Relaxed surfaces of La2AlGaO6 (R-3)

Miller indices refer to the conventional cell with roughly a = 5.4 Å, c = 13.2 Å. A slab's termination, or an adsorbate's site, needn't be the most stable one. Unless it was free, the lattice is the bulk crystal's, which may come from another functional.

A (02-21) slab (10 Al, 10 Ga, 20 La and 60 O atoms), relaxed in r2SCAN with the first 36 atoms held:
100
Lattice="5.4492 0 0 0 17.9233 0 0 0 27.2879" pbc="T T F"
O 1.52 7.718 11.549
O 4.244 16.679 11.549
Ga 0 6.514 11.918
Ga 2.725 15.476 11.918
O 3.93 5.31 12.287
O 1.205 14.272 12.287
O 0.262 0.798 12.466
La 2.725 0.811 12.499
La 0 9.773 12.499
O 2.987 9.759 12.466
O 1.257 5.231 12.734
O 3.982 14.192 12.734
Al 2.725 4.067 13.079
Al 0 13.028 13.079
O 4.192 2.903 13.425
O 1.467 11.864 13.425
La 2.725 7.322 13.66
O 5.187 7.336 13.693
La 0 16.284 13.66
O 2.462 16.297 13.693
O 1.52 2.823 13.872
O 4.244 11.784 13.872
Ga 0 1.619 14.241
Ga 2.725 10.581 14.241
O 3.93 0.415 14.61
O 1.205 9.377 14.61
La 0 4.878 14.822
O 2.987 4.864 14.789
O 0.262 13.826 14.789
La 2.725 13.839 14.822
O 1.257 0.336 15.057
O 3.982 9.297 15.057
Al 0 8.133 15.402
Al 2.725 17.095 15.402
O 1.467 6.969 15.748
O 4.192 15.931 15.748
O 2.262 15.115 7.801
O 2.996 1.263 7.918
O 4.929 6.227 7.858
La 5.27 1.53 8.1
O 1.294 3.617 8.556
Al 5.44 4.796 8.644
Al 2.746 13.706 8.666
O 4.245 12.808 8.823
La 2.694 17.01 8.948
La 0.039 8.104 8.987
O 5.194 17.156 9.001
O 4.143 3.666 9.103
O 2.365 7.889 9.12
O 1.41 12.729 9.294
Ga 2.637 2.455 9.465
Ga 5.39 11.505 9.661
O 4.087 10.125 9.918
O 1.176 1.264 10.005
La 2.779 5.791 10.149
La 0.035 14.684 10.148
O 0.352 5.569 10.223
O 3.058 14.632 10.219
O 4.038 1.247 10.422
O 1.288 10.185 10.353
Al 2.725 8.961 10.605
Al 5.432 17.904 10.763
O 4.204 7.735 11.047
O 1.46 16.742 11.084
O 2.441 3.282 11.312
La 2.717 12.125 11.333
La 5.447 3.226 11.397
O 5.17 12.215 11.419
O 5.155 2.462 15.944
La 5.448 11.4 15.94
La 2.711 2.487 15.982
O 2.432 11.363 16.085
O 4.254 6.939 16.238
O 1.515 15.869 16.208
Ga 5.43 14.671 16.547
Ga 2.727 5.656 16.726
O 3.983 13.358 16.905
O 1.231 4.415 16.992
O 0.334 9.021 17.059
O 3.06 17.905 17.059
La 2.777 8.864 17.166
La 0.037 17.886 17.196
O 1.231 13.357 17.334
O 4.14 4.475 17.447
Al 5.391 3.134 17.602
Al 2.651 12.211 17.829
O 1.35 1.975 17.984
O 2.354 6.79 18.242
O 4.11 11.053 18.195
La 0.03 6.528 18.291
La 2.686 15.536 18.347
O 5.185 15.435 18.375
O 4.289 1.892 18.457
Ga 2.735 0.979 18.727
O 1.343 11.092 18.721
Ga 5.448 9.845 18.753
La 5.266 13.106 19.221
O 2.999 13.349 19.345
O 4.822 8.367 19.497
O 2.127 17.421 19.522
